Relaxed structures: amorphous SiO2/HfO2 with an oxide layer of 50% Po and 50% Y

Each slab has the added oxide between SiO2 below and HfO2 above. Learned potentials melted, quenched and relaxed it. DFT then relaxed only its middle, for up to 12 steps.

A slab (Hf24O110Po4Si24Y4), relaxed in r2SCAN:
166
Lattice="10.5 0 0 0 10.5 0 0 0 30" pbc="T T F"
O 2.996 5.014 5.293
O 5.246 6.572 5.633
O 5.366 3.873 5.694
Si 4.455 5.193 5.996
O 7.318 8.254 6.228
O 0.257 4.085 6.257
O 7.016 1.911 6.432
Si 1.819 4.564 6.36
O 10.146 8.079 6.582
Si 5.887 7.631 6.718
O 3.101 0.407 6.814
O 2.465 3.141 6.881
Si 5.922 2.995 6.954
O 1.563 6.036 7.024
O 4.772 8.794 6.971
Si 8.675 8.676 7.066
O 8.685 10.321 7.115
O 2.119 8.527 7.4
Si 8.118 1.306 7.466
Si 0.922 7.451 7.463
Si 3.418 9.474 7.547
Si 3.167 1.871 7.562
O 9.255 2.443 7.577
O 4.739 2.2 7.71
Si 10.026 3.853 7.71
O 4.248 5.209 7.653
O 6.521 4.073 8.045
O 9.201 5.213 8.111
O 6.17 6.789 8.091
O 8.483 7.932 8.491
Si 5.619 5.339 8.564
O 7.323 1.287 8.881
O 0.644 3.569 8.864
O 2.486 1.594 9.017
Si 9.276 6.598 9.01
O 0.328 7.123 8.956
O 3.622 9.763 9.149
Si 1.285 2.435 9.836
O 10.424 1.589 10.15
O 5.637 5.362 10.154
Si 6.859 1.012 10.396
O 8.961 6.081 10.494
O 5.628 10.473 10.609
Si 4.116 9.909 10.681
O 10.271 9.674 10.763
O 6.412 2.401 11.08
O 8.139 0.474 11.192
O 1.897 2.994 11.198
Si 9.748 0.632 11.258
O 2.95 0.187 11.477
O 4.101 8.475 11.525
Si 6.011 5.739 11.655
Po 1.281 8.713 11.656
O 7.19 6.818 12.03
Si 8.853 6.507 12.06
O 10.122 7.542 12.323
O 4.651 6.145 12.38
Si 6.069 2.806 12.608
O 6.386 4.439 12.563
O 10.185 0.998 12.747
Y 2.534 1.852 12.824
Si 3.897 7.496 12.845
O 4.618 2.353 13.044
O 2.332 7.098 13.037
O 9.111 5.579 13.338
O 1.351 9.558 13.451
O 7.266 2.394 13.646
Y 0.475 6.477 14.246
O 4.683 7.947 14.176
Y 10.442 0.099 14.686
Po 6.284 5.799 14.709
O 1.408 1.833 14.84
O 0.998 4.49 14.893
O 4.564 4.678 14.875
O 9.729 8.327 14.961
O 9.479 2.572 15.12
Si 7.883 2.882 15.052
Si 0.548 3.072 15.49
O 7.542 4.41 15.515
O 6.98 7.663 15.741
O 7.154 1.938 16.144
O 2.658 8.007 16.157
Y 4.782 8.381 16.28
O 8.415 10.235 16.489
Po 8.723 8.17 16.676
Po 3.768 4.645 16.751
O 5.207 6.199 16.902
Si 7.138 0.626 17.02
O 0.418 6.886 17.035
O 0.611 9.616 17.045
O 0.65 3.039 17.088
Si 1.423 8.194 17.116
O 5.812 10.178 17.054
O 4.891 3.105 17.215
O 7.116 1.086 18.602
O 1.79 8.168 18.737
O 6.983 8.201 18.818
O 4.456 8.295 18.817
O 1.745 1.236 18.905
O 9.736 1.239 18.93
O 1.685 4.807 18.891
O 6.836 4.769 18.923
O 9.649 4.769 18.959
O 4.317 4.87 18.982
O 9.73 8.279 19.043
Hf 0.513 2.999 19.067
O 4.592 1.205 19.172
Hf 5.597 3.073 19.172
Hf 0.415 6.394 19.23
Hf 5.77 6.494 19.235
Hf 0.489 10.121 19.18
Hf 5.704 9.96 19.279
Hf 8.401 1.252 20.439
Hf 8.289 4.691 20.43
Hf 3.105 8.235 20.443
Hf 3.048 1.251 20.462
O 7.167 2.877 20.517
Hf 2.97 4.772 20.51
Hf 8.325 8.244 20.479
O 1.929 3.008 20.644
O 1.945 9.932 20.623
O 7.191 10.024 20.648
O 7.188 6.505 20.697
O 1.894 6.562 20.698
O 9.693 2.989 20.872
O 4.444 3.111 20.878
O 9.691 6.479 20.905
O 4.482 6.564 20.877
O 4.46 9.883 20.926
O 9.732 10.041 20.901
O 3.303 1.265 22.583
O 8.554 1.265 22.572
O 3.304 4.744 22.581
O 8.555 4.742 22.573
O 3.317 8.254 22.578
O 8.568 8.254 22.568
O 0.584 1.256 22.778
O 5.832 1.255 22.777
O 0.585 4.749 22.779
O 5.833 4.749 22.777
O 0.595 8.252 22.769
O 5.843 8.253 22.765
Hf 4.716 3.003 23.069
Hf 9.968 3.001 23.062
Hf 4.728 6.502 23.059
Hf 9.981 6.5 23.055
Hf 4.728 10.003 23.061
Hf 9.98 10.002 23.053
Hf 2.058 1.253 24.169
Hf 7.311 1.254 24.161
Hf 2.06 4.748 24.168
Hf 7.311 4.749 24.161
Hf 2.066 8.251 24.162
Hf 7.318 8.252 24.153
O 8.605 3.003 24.541
O 3.362 6.501 24.532
O 8.613 6.501 24.524
O 3.362 10.004 24.534
O 8.613 10.005 24.522
O 0.91 3.001 24.591
O 3.354 3.004 24.55
O 6.163 3.003 24.59
O 0.921 6.505 24.586
O 6.173 6.506 24.582
O 0.92 9.999 24.585
O 6.174 10 24.583

A slab (Hf24O110Po4Si24Y4), relaxed in r2SCAN:
166
Lattice="10.5 0 0 0 10.5 0 0 0 30" pbc="T T F"
O 10.183 8.895 5.43
O 0.717 1.18 5.653
O 9.416 6.224 5.701
O 10.373 3.712 5.779
O 4.187 0.811 6.148
O 7.665 4.291 6.05
Si 0.645 10.102 6.125
O 5.076 3.48 6.193
Si 9.2 7.764 6.196
O 7.568 8.087 6.25
O 2.51 2.918 6.33
O 2.205 9.547 6.281
Si 9.216 4.729 6.355
Si 0.905 2.618 6.456
O 4.89 8.663 6.603
Si 3.995 2.358 6.722
Si 6.223 4.49 6.798
O 5.842 6.102 6.76
Si 3.746 9.859 6.821
Si 6.169 7.696 7.058
O 10.27 10.38 7.458
O 9.73 7.758 7.731
O 9.373 4.705 7.985
O 0.59 2.769 8.076
O 4.166 2.169 8.342
O 6.368 3.982 8.326
O 3.679 10.112 8.441
Si 9.988 9.17 8.472
O 6.127 0.39 8.623
O 6.428 7.874 8.682
Si 10.389 3.931 8.997
Si 4.596 0.791 9.104
O 8.447 1.642 9.119
O 0.977 9.071 9.092
O 8.571 9.499 9.149
Si 7.578 0.307 9.422
O 0.953 5.019 9.527
Si 7.46 4.213 9.579
O 7.703 5.811 9.733
Si 6.561 6.93 10.002
O 9.104 3.711 10.115
O 2.429 7.217 10.371
O 5.257 6.021 10.46
Si 1.277 8.383 10.528
O 4.411 0.853 10.671
Si 1.29 6.053 10.726
O 6.465 3.68 10.762
O 0.138 7.23 10.944
O 7.566 0.426 11.071
Po 9.311 1.683 11.205
O 3.713 3.871 11.158
Si 5.168 4.572 11.242
O 7.011 7.911 11.201
O 1.162 2.731 11.297
O 1.348 9.532 11.641
Si 2.257 3.681 11.966
O 1.653 5.221 12.039
Si 4.59 0.49 12.23
O 5.362 9.597 12.415
Si 6.557 8.554 12.612
O 8.588 2.576 12.806
O 5.487 4.802 12.829
O 3.159 0.355 12.93
O 5.324 1.786 12.869
Si 1.818 10.002 13.122
O 2.675 3.348 13.523
O 5.96 7.309 13.489
O 7.763 9.205 13.467
O 0.74 0.371 13.909
Si 6.167 5.784 13.909
O 2.168 8.653 13.963
O 7.713 5.403 14.272
Po 5.827 2.54 14.566
Y 9.072 3.541 14.666
O 0.524 4.245 14.83
Po 9.488 7.423 14.85
Si 1.976 3.516 14.976
O 6.32 0.735 15.344
O 5.454 5.342 15.304
Hf 7.98 10.071 15.301
Si 2.199 8.223 15.517
O 9.875 9.293 15.527
O 9.128 1.307 15.586
O 4.271 2.404 15.713
O 1.655 2.132 15.757
O 0.975 7.159 15.789
O 7.634 7.981 15.815
O 3.54 7.496 15.948
Hf 0.561 0.537 15.964
O 2.624 4.617 16.005
O 9.436 5.793 16.164
O 1.914 9.53 16.462
O 7.791 3.309 16.557
Y 7.315 5.499 16.764
Hf 4.121 5.824 16.822
Hf 0.808 5.378 17.054
O 7.807 10.229 17.331
Y 4.558 1.19 17.543
O 5.611 6.903 17.555
Hf 8.393 1.75 17.668
O 10.48 3.804 17.806
O 5.532 4.374 17.846
Hf 6.792 8.405 17.848
O 10.281 0.762 18.011
O 2.637 5.727 18.229
O 8.11 6.914 18.204
O 5.419 9.803 18.323
O 2.749 0.659 18.531
O 6.526 1.655 18.75
O 0.029 6.209 18.822
Y 1.575 9.267 18.791
O 8.916 2.546 19.492
O 4.182 2.76 19.451
O 10.064 8.955 19.597
Po 5.81 3.653 19.808
Hf 10.214 4.206 19.785
O 2.906 8.043 19.788
O 7.212 8.556 19.818
Hf 9.05 7.267 19.88
Hf 6.343 10.414 20.062
Hf 10.025 0.886 20.157
O 0.954 2.54 20.221
Hf 2.891 6.211 20.195
Hf 2.746 1.552 20.306
O 4.644 5.239 20.633
O 8.596 5.267 20.567
O 1.331 0.053 20.713
O 4.543 0.262 20.768
O 8.227 0.27 20.75
O 1.27 5.196 20.772
O 2.949 1.404 22.371
O 6.449 1.402 22.371
O 9.955 1.407 22.372
O 2.948 6.654 22.369
O 6.452 6.651 22.367
O 9.96 6.656 22.37
O 2.946 4.126 22.567
O 6.448 4.124 22.564
O 9.949 4.127 22.564
O 2.95 9.377 22.57
O 6.449 9.374 22.564
O 9.951 9.377 22.569
Hf 4.697 5.239 22.849
Hf 1.198 5.244 22.853
Hf 8.198 5.239 22.852
Hf 1.2 10.492 22.857
Hf 4.699 10.49 22.856
Hf 8.199 10.489 22.856
Hf 2.945 2.654 23.956
Hf 6.446 2.653 23.956
Hf 9.949 2.656 23.956
Hf 2.95 7.903 23.956
Hf 6.449 7.9 23.954
Hf 9.952 7.905 23.958
O 1.199 1.362 24.329
O 4.697 1.357 24.329
O 8.195 1.357 24.327
O 1.199 6.61 24.33
O 4.7 6.605 24.323
O 8.2 6.607 24.323
O 1.195 3.804 24.383
O 4.697 3.799 24.377
O 8.197 3.8 24.378
O 4.701 9.047 24.381
O 8.198 9.049 24.382
O 1.201 9.053 24.386

A slab (Hf24O110Po4Si24Y4), relaxed in r2SCAN:
166
Lattice="10.5 0 0 0 10.5 0 0 0 30" pbc="T T F"
O 1.71 0.561 5.476
O 2.025 3.406 5.604
O 8.828 3.955 5.915
O 2.77 6.049 5.866
O 9.518 6.581 5.856
O 4.935 7.755 5.979
O 2.35 8.626 5.984
O 10.242 9.147 5.95
Si 1.447 2 6.197
O 10.325 1.927 6.32
Si 1.227 9.735 6.319
O 7.623 1.511 6.425
Si 3.375 7.465 6.434
O 7.717 8.217 6.531
Si 2.111 4.739 6.58
Si 9.323 7.994 6.638
Si 8.882 2.516 6.692
Si 9.522 5.212 6.699
Si 6.15 8.318 6.951
O 5.924 9.937 7.043
O 0.576 4.932 7.078
Si 6.875 0.625 7.591
O 2.175 1.933 7.654
O 3.033 4.495 7.876
O 1.116 10.161 7.909
O 8.635 5.38 8.066
O 3.365 7.484 8.06
O 9.944 7.774 8.145
O 8.842 2.826 8.29
O 5.944 7.46 8.331
O 8.086 10.448 8.436
O 5.98 1.523 8.583
Si 1.67 0.915 8.807
Si 8.258 4.146 9.041
Si 4.543 7.228 9.149
O 6.67 3.954 9.265
Si 3.423 4.405 9.424
O 4.273 3.077 9.619
Si 5.81 2.645 9.748
Si 9.944 8.236 9.675
O 2.713 0.186 9.821
O 0.802 1.921 9.793
O 4.223 5.776 9.811
O 10.238 9.848 9.874
Si 8.605 10.101 9.938
O 8.377 8.445 10.169
O 4.616 8.334 10.345
O 2.195 4.094 10.45
O 8.827 4.519 10.52
O 0.468 7.414 10.626
Si 1.428 2.786 11.024
O 8.237 0.601 11.071
O 6.069 2.238 11.263
Si 2.533 0.104 11.419
O 2.176 1.615 11.938
Si 8.1 4.84 11.927
Si 4.807 8.783 11.879
O 6.644 5.416 11.974
O 1.51 9.47 12.005
O 0.43 3.527 12.066
Si 0.87 7.952 12.118
O 3.938 10.165 12.084
O 6.256 9.433 12.407
Y 7.3 1.349 12.726
O 8.218 3.474 12.867
O 9.2 5.721 12.864
O 4.517 7.622 12.909
O 9.912 8.283 12.877
O 1.634 6.897 13.025
O 9.623 1.518 13.53
Y 5.512 5.887 13.722
Si 9.105 7.121 13.697
O 7.484 7.436 13.709
Po 10.057 3.428 13.818
Si 6.872 8.951 13.846
O 7.956 10.081 14.196
Po 0.097 10.347 14.603
Po 3.9 0.051 14.954
O 6.385 4.423 15.039
O 5.891 8.897 15.116
O 5.891 1.278 15.192
O 3.029 1.812 15.17
O 1.929 4.52 15.175
O 9.655 7.11 15.187
O 1.96 9.605 15.217
Po 2.06 6.55 15.27
O 4.131 6.471 15.596
O 0.41 1.635 15.816
O 8.28 2.219 16.318
Hf 6.145 3.023 16.305
O 9.572 9.863 16.255
Y 7.324 10.471 16.452
Hf 2.26 2.963 16.644
O 4.249 9.87 16.845
Si 9.791 2.268 16.906
O 4.25 3.531 16.862
O 0.111 3.661 17.027
O 0.929 6.743 17.102
Y 5.232 7.827 17.081
Hf 9.489 7.894 17.18
O 7.523 8.444 17.273
O 2.385 1.264 18.004
O 6.583 3.914 18.055
O 9.139 6.125 18.071
O 5.83 1.292 18.211
O 2.333 4.312 18.245
O 9.803 1.453 18.312
O 3.45 6.817 18.339
Hf 4.369 4.864 18.451
Hf 0.573 5.28 18.515
O 6.032 6.298 18.595
O 10.391 8.953 18.598
Hf 4.149 0.212 18.784
Hf 0.897 0.098 18.93
O 5.242 8.983 19.149
Hf 7.827 5.076 19.184
O 9.76 4.089 19.484
O 2.516 9.489 19.506
O 4.684 3.808 19.984
Hf 2.639 7.531 20.024
Hf 6.024 2.322 20.125
O 1.111 6.313 20.174
Hf 9.3 2.281 20.292
Hf 6.012 7.532 20.257
O 7.615 3.57 20.492
O 0.473 1.013 20.59
O 4.503 0.989 20.569
O 7.744 1.068 20.574
O 7.66 6.443 20.621
O 4.323 6.589 20.697
O 2.514 2.32 22.305
O 6.015 2.327 22.31
O 9.508 2.324 22.299
O 2.523 7.569 22.3
O 6.03 7.575 22.304
O 9.513 7.57 22.295
O 2.52 5.041 22.501
O 6.019 5.048 22.507
O 9.518 5.042 22.497
O 2.522 10.293 22.492
O 6.02 10.297 22.5
O 9.516 10.296 22.489
Hf 0.767 0.908 22.778
Hf 4.27 0.912 22.791
Hf 7.767 0.916 22.784
Hf 0.769 6.155 22.782
Hf 4.27 6.159 22.79
Hf 7.772 6.163 22.786
Hf 2.515 3.57 23.893
Hf 6.016 3.577 23.897
Hf 9.515 3.571 23.889
Hf 2.521 8.822 23.883
Hf 6.025 8.825 23.889
Hf 9.52 8.824 23.879
O 0.769 7.527 24.248
O 0.76 2.275 24.254
O 4.262 2.277 24.267
O 7.768 2.282 24.262
O 0.766 4.718 24.316
O 4.264 4.721 24.321
O 7.769 4.725 24.318
O 4.275 7.528 24.259
O 7.779 7.531 24.261
O 0.77 9.969 24.304
O 4.27 9.969 24.313
O 7.772 9.975 24.311

A slab (Hf24O110Po4Si24Y4), relaxed in r2SCAN:
166
Lattice="10.5 0 0 0 10.5 0 0 0 29" pbc="T T F"
O 8.546 9.016 5.044
O 9.991 1.163 5.241
O 8.214 6.169 5.274
O 1.482 3.083 5.669
O 9.409 3.753 5.687
Si 7.879 7.685 5.808
Si 9.007 10.452 5.796
O 6.736 4.058 5.87
O 7.59 0.715 6.012
Si 10.462 2.546 6.03
O 2.165 5.665 5.953
O 6.249 7.796 5.963
Si 8.198 4.75 6.117
O 4.088 3.887 6.29
O 3.49 7.952 6.256
Si 2.477 4.132 6.437
O 5.176 10.099 6.479
Si 4.969 8.501 6.701
Si 5.566 3.624 6.918
Si 2.273 7.023 6.851
O 0.841 7.789 6.9
Si 6.334 0.602 7.031
O 9.816 9.944 7.121
O 5.664 2.043 7.231
O 8.616 7.689 7.245
O 10.492 2.224 7.613
Si 10.016 8.405 7.622
O 8.33 4.993 7.734
O 2.137 4.033 8.022
O 5.89 4.426 8.317
O 4.992 8.235 8.29
O 6.987 0.029 8.396
O 2.608 6.528 8.376
O 2.018 0.824 8.867
Si 7.31 4.896 8.998
Si 0.566 1.546 9.051
Si 3.656 7.676 9.101
O 10.25 8.258 9.164
O 4.591 0.451 9.371
O 2.801 8.968 9.501
Si 1.888 4.099 9.623
O 6.831 6.269 9.689
Si 3.077 0.063 9.848
Si 6.137 0.299 9.817
O 0.881 2.859 9.95
O 10.178 0.497 9.997
O 8.142 4.035 10.039
O 3.36 3.805 10.254
O 4.299 7.059 10.438
O 1.197 5.317 10.467
O 6.646 1.588 10.697
Y 10.347 7.029 10.785
Si 5.718 6.408 10.857
O 6.251 9.579 10.884
O 8.708 8.864 11.258
Si 10.012 9.996 11.315
O 2.985 0.26 11.432
Si 8.554 4.162 11.605
O 5.248 5.073 11.592
Si 3.997 4.023 11.727
O 0.688 8.919 11.669
O 6.54 7.276 11.925
Si 7.207 8.758 11.906
O 9.657 3.062 11.993
O 9.224 5.57 12.02
Si 6.323 2.297 12.15
O 4.75 2.649 12.202
O 7.22 3.637 12.363
O 9.545 0.331 12.602
Y 0.809 4.333 12.783
O 2.917 4.46 12.795
Po 2.911 9.1 12.835
O 6.743 1.422 13.434
O 0.99 2.221 13.493
O 7.079 9.066 13.469
Po 9.468 1.886 13.931
O 1.776 10.272 13.951
O 4.498 10.399 14.205
O 3.553 8.009 14.44
Po 2.85 1.571 14.481
Po 5.649 6.389 14.639
O 10.237 4.259 14.778
Hf 6.712 10.459 14.765
O 4.604 4.801 15.111
O 7.494 5.806 15.133
O 8.613 0.27 15.224
O 2.174 3.445 15.725
O 0.011 1.942 15.906
Si 0.547 3.495 15.987
O 10.33 6.899 16.068
Hf 3.729 9.16 16.148
O 2.848 0.617 16.28
O 5.31 7.507 16.316
O 1.632 8.815 16.375
O 5.714 10.171 16.495
Hf 8.732 5.65 16.684
Y 10.437 10.296 16.653
Hf 3.414 4.843 16.827
Si 1.05 7.404 16.931
O 2.41 6.525 17.127
O 0.2 4.332 17.312
O 7.926 4.082 17.476
O 5.097 5.155 17.788
O 7.825 7.036 17.797
O 9.128 9.448 18.073
O 3.956 8.675 18.156
O 2.727 3.991 18.448
Hf 5.892 0.043 18.508
O 0.582 0.756 18.473
Hf 5.804 7.06 18.528
O 0.626 7.717 18.485
O 7.546 0.976 18.678
O 4.266 1.094 18.949
Hf 9.168 7.899 19.326
Hf 0.687 4.237 19.358
O 9.518 5.626 19.35
O 6.453 8.869 19.438
Hf 2.396 0.826 19.467
Hf 7.963 4.108 19.457
Hf 2.608 7.616 19.539
Hf 9.283 0.647 19.559
O 9.562 2.85 19.658
O 4.253 6.529 19.73
Y 4.555 4.251 19.812
O 6.703 5.812 19.943
O 6.42 2.945 20.025
O 1.638 2.533 20.118
O 1.603 5.927 20.069
O 2.002 9.473 20.062
O 9.626 9.43 20.479
O 2.883 0.745 21.654
O 8.136 0.748 21.663
O 2.882 4.249 21.655
O 8.132 4.251 21.663
O 2.884 7.748 21.654
O 8.135 7.747 21.661
O 0.356 0.753 21.853
O 5.608 0.755 21.853
O 0.354 4.252 21.851
O 5.607 4.254 21.854
O 0.357 7.752 21.852
O 5.608 7.754 21.855
Hf 1.47 2.503 22.138
Hf 6.722 2.503 22.145
Hf 1.471 6.002 22.139
Hf 6.722 6.003 22.147
Hf 1.472 9.502 22.139
Hf 6.723 9.503 22.146
Hf 4.135 0.751 23.239
Hf 9.387 0.752 23.246
Hf 4.135 4.252 23.24
Hf 9.387 4.252 23.245
Hf 4.135 7.752 23.24
Hf 9.387 7.751 23.245
O 2.84 2.5 23.609
O 8.092 2.503 23.618
O 2.842 6.003 23.61
O 8.093 6.004 23.621
O 2.842 9.5 23.612
O 8.094 9.499 23.619
O 0.033 2.503 23.666
O 5.281 2.502 23.667
O 0.035 6.001 23.665
O 5.282 6.002 23.668
O 0.034 9.503 23.665
O 5.282 9.504 23.667

A slab (Hf24O110Po4Si24Y4), relaxed in r2SCAN:
166
Lattice="10.5 0 0 0 10.5 0 0 0 29" pbc="T T F"
O 1.194 2.421 5.009
O 9.444 0.815 5.369
O 3.773 2.955 5.434
O 1.853 4.984 5.392
O 1.628 7.661 5.487
O 5.391 8.342 5.643
Si 2.246 3.444 5.727
O 3.962 6.274 5.713
O 7.312 9.922 5.668
O 5.031 0.62 5.783
Si 0.433 1.247 5.831
O 1.341 10.381 5.788
O 9.752 8.802 5.957
Si 2.404 6.354 6.082
O 6.418 5.698 6.214
Si 0.856 8.887 6.225
Si 8.786 10.09 6.22
Si 4.861 2.137 6.341
Si 5.823 9.786 6.257
O 6.269 3.005 6.353
Si 5.295 6.881 6.357
Si 6.443 4.4 7.206
O 0.125 1.775 7.334
O 2.088 3.343 7.326
O 2.34 6.485 7.711
O 1.108 8.76 7.823
O 8.699 10.322 7.836
O 4.353 1.982 7.893
O 5.719 9.681 7.885
O 5.27 7.155 7.958
O 5.158 4.375 8.202
O 7.704 4.504 8.237
Si 0.986 2.712 8.314
Si 1.553 7.498 8.724
Si 5.941 8.342 8.814
O 0.121 3.906 8.961
Si 4.615 3.091 9.052
O 7.515 8.306 9.114
Si 8.309 9.757 9.296
O 1.454 1.689 9.437
O 0.463 6.593 9.485
O 3.322 3.703 9.818
O 2.55 8.097 9.836
Si 7.848 4.419 9.907
O 7.35 0.347 9.996
Si 0.183 5.085 10.022
O 5.577 2.396 10.143
O 3.438 0.15 10.172
O 5.096 8.561 10.189
O 9.557 9.322 10.231
O 8.053 2.875 10.33
O 9.15 5.239 10.468
Si 3.613 9.07 10.579
Si 2.155 1.006 10.69
Si 6.952 1.731 10.772
O 6.723 5.154 10.855
O 1.225 4.629 11.166
Si 2.639 3.801 11.282
O 1.213 10.452 11.448
O 2.428 2.246 11.737
Po 9.46 7.923 11.749
O 7.272 7.53 12.043
O 3.298 9.037 12.177
O 6.911 1.457 12.332
O 3.457 4.654 12.323
Si 6.892 5.964 12.294
O 0.958 8.093 12.662
Si 1.781 9.513 12.68
O 5.481 5.959 13.088
O 9.024 9.225 13.093
O 8.033 5.404 13.287
Si 4.51 4.745 13.572
Y 6.826 9.075 13.798
O 5.195 3.333 13.852
O 1.618 10.376 13.983
Po 0.463 1.831 14.168
Y 7.199 2.281 14.382
Po 1.901 6.536 14.379
O 9.279 3.235 14.655
O 0.076 5.814 14.666
O 4.941 9.336 14.728
O 8.069 0.227 14.78
O 1.919 2.897 14.864
O 3.629 5.144 14.884
Hf 8.698 5.092 15.175
O 7.542 7.967 15.544
O 7.006 4.17 15.713
Po 9.431 9.521 15.719
O 5.857 1.143 15.755
Y 4.042 2.767 15.765
O 1.72 7.796 15.823
O 0.011 0.857 15.887
Si 4.788 10.364 15.927
O 3.42 0.699 16.058
O 8.279 5.928 17.195
O 5.418 9.73 17.369
O 8.142 9.792 17.384
Y 1.678 0.862 17.632
O 8.043 2.532 17.604
O 2.89 2.909 17.583
O 5.725 6.092 17.617
Hf 6.973 7.686 17.561
O 0.179 9.351 17.568
O 5.484 2.719 17.671
O 0.339 2.842 17.746
O 0.384 6.027 17.711
O 2.908 6.033 17.677
Hf 6.899 4.319 17.844
O 2.78 9.41 17.759
Hf 6.845 0.956 17.934
Hf 1.713 7.746 17.997
Hf 1.639 4.412 18.189
O 8.351 7.8 19.026
Hf 9.505 6.081 19.139
Hf 9.488 2.568 19.153
Hf 4.18 2.654 19.245
Hf 4.319 6.121 19.174
Hf 4.173 9.564 19.185
Hf 9.503 9.628 19.207
O 3.18 0.906 19.315
O 8.358 4.387 19.29
O 8.302 0.796 19.385
O 5.674 7.957 19.415
O 3.121 7.767 19.547
O 0.321 0.79 19.559
O 5.674 0.843 19.579
O 3.091 4.389 19.619
O 5.661 4.388 19.606
O 0.363 7.854 19.642
O 0.347 4.402 19.731
O 4.499 2.611 21.296
O 9.749 2.613 21.295
O 4.498 6.114 21.295
O 9.748 6.114 21.294
O 4.498 9.612 21.294
O 9.748 9.615 21.293
O 1.777 2.605 21.491
O 7.027 2.607 21.492
O 1.777 6.104 21.49
O 7.027 6.105 21.493
O 1.777 9.605 21.49
O 7.027 9.605 21.49
Hf 0.663 0.856 21.779
Hf 5.914 0.855 21.778
Hf 0.664 4.355 21.779
Hf 5.914 4.357 21.78
Hf 0.664 7.856 21.777
Hf 5.914 7.856 21.779
Hf 3.25 2.605 22.881
Hf 8.501 2.606 22.88
Hf 3.249 6.105 22.88
Hf 8.5 6.106 22.879
Hf 3.25 9.604 22.879
Hf 8.5 9.605 22.879
O 9.796 4.361 23.249
O 9.796 7.861 23.25
O 2.105 0.854 23.305
O 4.545 0.857 23.251
O 7.355 0.856 23.303
O 9.796 0.86 23.252
O 2.104 4.354 23.305
O 4.545 4.36 23.252
O 7.355 4.355 23.307
O 2.104 7.854 23.303
O 4.545 7.86 23.252
O 7.355 7.855 23.304
